Relaxed structures from a DFT study of these cases:
- RuO4 adsorbed on a full inhibitor layer of octylphosphonic acid (bound by OctPO3H2 + OH* → PC8H18O3* + H2O; 0.7 per nm²) on methylated amorphous SiO2 (a model of SiOCH), with 2.8 Si-CH3 and 1.4 OH per nm²
- the reaction [C8H17O3P]H* + RuO4 → [C8H17O3P]ORuO2(OH)* at a full inhibitor layer of octylphosphonic acid (bound by OctPO3H2 + OH* → PC8H18O3* + H2O; 0.7 per nm²) on methylated amorphous SiO2 (a model of SiOCH), with 2.8 Si-CH3 and 1.4 OH per nm²
- the reaction C-H* + RuO4 → C-(RuO4·H)* at a full inhibitor layer of octylphosphonic acid (bound by OctPO3H2 + OH* → PC8H18O3* + H2O; 0.7 per nm²) on methylated amorphous SiO2 (a model of SiOCH), with 2.8 Si-CH3 and 1.4 OH per nm²

They can include metastable forms and reference structures, such as a clean host or a free molecule. Learned potentials proposed many of the starting structures, and made any amorphous part.

A slab (C12H37O62PRuSi29), relaxed in r2SCAN+rVV10 with the first 34 atoms held:
142
Lattice="12.0481 0 0 -0.1842 12.0409 0 0 0 27.5" pbc="T T F"
H 6.495 8.504 6
H 1.397 2.37 6.221
H 5.891 4.253 6.189
H 11.44 11.547 6.235
O 0.269 11.591 6.618
O 0.771 2.226 6.933
O 8.161 3.645 7.092
H 10.633 4.226 7.212
Si 6.606 3.958 7.436
Si 6.571 8.685 7.449
Si 0.771 0.764 7.654
O 7.192 10.182 7.743
H 2.94 4.14 7.884
Si 9.444 3.98 8.027
O 5.941 2.668 8.148
O 7.549 7.546 8.092
O 5.076 8.57 8.086
O 2.237 0.405 8.21
O 6.488 5.182 8.481
O 9.145 0.083 8.704
O 11.695 0.874 8.784
O 9.067 5.368 8.81
O 3.884 10.753 8.875
O 9.703 2.679 8.951
Si 7.654 6.183 8.968
Si 7.948 10.878 9
Si 3.326 0.06 9.347
Si 10.2 1.178 9.301
Si 4.285 9.267 9.312
O 8.806 9.659 9.647
O 2.968 8.441 9.835
O 6.863 11.426 10.101
O 5.329 9.28 10.562
O 2.308 11.819 10.685
Si 3.02 4.299 9.331
O 3.003 5.893 9.468
O 4.469 1.167 9.66
Si 5.367 2.513 9.67
O 4.392 3.751 9.988
O 1.814 3.591 10.154
O 7.301 6.457 10.516
Si 2.844 7.024 10.581
O 6.53 2.608 10.817
O 10.335 1.105 10.905
Si 9.202 9.471 11.213
O 1.404 6.79 11.296
O 11.728 3.293 11.53
O 10.682 10.011 11.49
O 4.132 7.028 11.581
Si 1.302 3.322 11.669
O 9.012 7.956 11.719
Si 7.099 11.466 11.712
O 9.026 3.172 11.85
Si 10.462 2.37 11.907
Si 4.963 8.4 11.913
Si 7.579 2.405 12.041
Si 7.663 7.086 11.952
Si 2.003 0.285 12.137
O 7.953 0.841 12.074
O 8.171 10.341 12.09
O 1.942 1.922 12.22
O 0.322 11.805 12.362
O 6.401 7.965 12.512
O 1.703 4.578 12.648
O 5.859 11.272 12.726
Si 1.172 6.129 12.767
Si 11.411 10.597 12.81
O 3.97 9.253 12.852
O 7.962 5.958 13.046
O 2.747 11.623 13.266
O 10.749 1.879 13.408
O 11.71 6.072 13.378
O 0.207 9.338 13.358
O 7.086 2.749 13.546
O 1.912 7.199 13.747
H 9.171 3.908 13.79
O 10.331 11.292 13.822
Si 3.359 10.275 13.953
Si 1.111 8.495 14.408
Si 5.986 11.22 14.39
Si 10.32 0.733 14.46
H 7.139 9.104 14.515
Si 8.46 5.807 14.592
O 9.117 4.305 14.669
H 8.307 10.396 14.752
O 6.271 0.694 14.923
O 8.82 1.083 14.918
Si 7.377 1.875 14.934
Si 11.261 6.497 14.914
O 9.687 6.849 14.897
O 2.282 9.496 14.881
O 4.548 10.702 14.935
C 7.292 10.078 14.981
O 0.086 7.772 15.431
H 6.21 5.556 15.531
H 11.221 4.154 15.642
O 11.344 0.932 15.723
H 2.134 0.649 15.848
C 7.107 6.121 15.787
H 6.854 7.184 15.776
C 11.618 5.069 16.096
H 7.198 9.961 16.061
O 11.847 10.545 16.235
H 0.644 4.958 16.288
C 7.133 2.79 16.498
H 6.185 3.33 16.494
H 7.932 3.486 16.734
P -0.135 11.934 16.698
H 7.406 5.863 16.805
H 4.403 0.373 16.9
C 1.713 0.546 16.854
H 11.19 2.943 17.006
H 2.366 10.652 17.203
H 1.669 1.547 17.297
H 7.079 2.047 17.298
O 10.934 5.476 17.279
H 6.488 11.69 17.468
H 8.723 10.807 17.588
H 9.09 8.338 17.743
H 4.556 10.077 17.694
C 2.38 11.628 17.694
C 4.013 0.034 17.865
O 10.992 2.818 17.946
H 6.753 9.221 17.999
O 11.382 0.12 18.087
H 11.168 1.065 18.242
H 10.444 9.233 18.421
C 4.699 10.928 18.37
C 6.187 11.248 18.427
H 4.07 0.89 18.547
C 8.546 10.281 18.534
C 9.385 9.01 18.555
C 7.053 10.02 18.691
H 1.915 11.486 18.675
Ru 10.533 4.444 18.797
O 8.866 4.462 18.98
H 6.385 12.015 19.185
H 8.885 10.966 19.317
H 4.35 10.598 19.355
H 9.259 8.47 19.498
H 6.847 9.626 19.693
O 11.689 4.806 19.949

A slab (C12H37O62PRuSi29), relaxed in r2SCAN+rVV10 with the first 34 atoms held:
142
Lattice="12.0481 0 0 -0.1842 12.0409 0 0 0 27.5" pbc="T T F"
H 6.495 8.504 6
H 1.397 2.37 6.221
H 5.891 4.253 6.189
H 11.44 11.547 6.235
O 0.269 11.591 6.618
O 0.771 2.226 6.933
O 8.161 3.645 7.092
H 10.633 4.226 7.212
Si 6.606 3.958 7.436
Si 6.571 8.685 7.449
Si 0.771 0.764 7.654
O 7.192 10.182 7.743
H 2.94 4.14 7.884
Si 9.444 3.98 8.027
O 5.941 2.668 8.148
O 7.549 7.546 8.092
O 5.076 8.57 8.086
O 2.237 0.405 8.21
O 6.488 5.182 8.481
O 9.145 0.083 8.704
O 11.695 0.874 8.784
O 9.067 5.368 8.81
O 3.884 10.753 8.875
O 9.703 2.679 8.951
Si 7.654 6.183 8.968
Si 7.948 10.878 9
Si 3.326 0.06 9.347
Si 10.2 1.178 9.301
Si 4.285 9.267 9.312
O 8.806 9.659 9.647
O 2.968 8.441 9.835
O 6.863 11.426 10.101
O 5.329 9.28 10.562
O 2.308 11.819 10.685
Si 3.011 4.299 9.33
O 2.996 5.893 9.468
O 4.47 1.166 9.661
Si 5.364 2.517 9.669
O 4.383 3.75 9.987
O 1.802 3.592 10.15
O 7.308 6.461 10.517
Si 2.842 7.024 10.581
O 6.526 2.624 10.817
O 10.324 1.094 10.903
Si 9.199 9.484 11.215
O 1.402 6.797 11.297
O 11.723 3.271 11.536
O 10.674 10.036 11.497
O 4.136 7.024 11.574
Si 1.296 3.318 11.667
O 9.018 7.97 11.719
Si 7.092 11.472 11.713
Si 10.456 2.351 11.913
O 9.026 3.166 11.86
Si 4.967 8.393 11.912
Si 7.57 2.412 12.042
Si 7.676 7.088 11.954
Si 2.007 0.294 12.134
O 7.94 0.849 12.06
O 8.171 10.353 12.097
O 1.961 1.929 12.216
O 0.317 11.832 12.34
O 6.406 7.959 12.514
O 1.686 4.577 12.641
O 5.857 11.279 12.736
Si 1.155 6.123 12.762
Si 11.434 10.61 12.799
O 3.967 9.244 12.851
O 8.008 5.964 13.038
O 0.269 9.361 13.309
O 2.737 11.614 13.265
O 10.74 1.837 13.404
O 11.7 6.122 13.377
O 7.067 2.747 13.548
H 9.212 3.889 13.746
O 1.933 7.176 13.743
Si 3.358 10.27 13.948
O 10.417 11.261 13.905
Si 1.132 8.475 14.361
Si 5.974 11.239 14.401
Si 10.298 0.721 14.478
O 9.163 4.274 14.63
Si 8.501 5.77 14.582
H 7.103 9.115 14.606
H 8.301 10.399 14.737
O 8.761 1.001 14.841
O 6.217 0.713 14.944
Si 7.363 1.859 14.926
O 2.268 9.5 14.883
O 4.545 10.686 14.935
Si 11.302 6.475 14.961
O 9.71 6.804 14.968
C 7.289 10.113 15.008
H 6.23 5.444 15.433
O 0.068 7.846 15.4
C 7.09 6.05 15.722
H 6.791 7.1 15.665
O 11.236 1.02 15.775
H 11.421 4.16 15.793
H 1.292 11.704 15.951
H 0.87 5.061 16.106
C 11.827 5.126 16.092
H 7.225 10.06 16.096
C 7.24 2.754 16.519
H 6.316 3.328 16.591
H 8.087 3.409 16.704
H 7.339 5.832 16.761
H 3.568 11.525 17.031
C 1.08 11.997 16.983
P 11.553 0.217 17.112
H 1.709 0.948 17.12
H 11.502 5.335 17.113
H 7.217 1.991 17.302
O 10.484 11.078 17.273
H 8.788 7.979 17.491
H 3.878 9.195 17.598
H 1.461 9.977 17.597
H 6.313 8.487 17.654
H 5.798 10.916 17.698
C 1.699 10.985 17.948
C 3.213 11.188 18.01
H 8.102 10.256 18.066
O 11.404 1.286 18.261
C 4.013 9.948 18.384
C 8.851 8.31 18.53
C 5.493 10.277 18.538
H 9.204 11.603 18.46
C 6.408 9.06 18.583
H 9.871 8.649 18.71
H 3.437 12.001 18.71
H 10.563 1.138 18.758
C 7.874 9.444 18.763
H 1.263 11.079 18.947
O 9.105 0.258 19.1
H 8.628 7.47 19.191
H 3.632 9.506 19.312
H 6.125 8.388 19.4
H 5.634 10.879 19.44
O 8.024 9.88 20.129
Ru 8.398 11.591 20.774
O 7.106 0.225 21.206
O 9.788 11.527 21.707
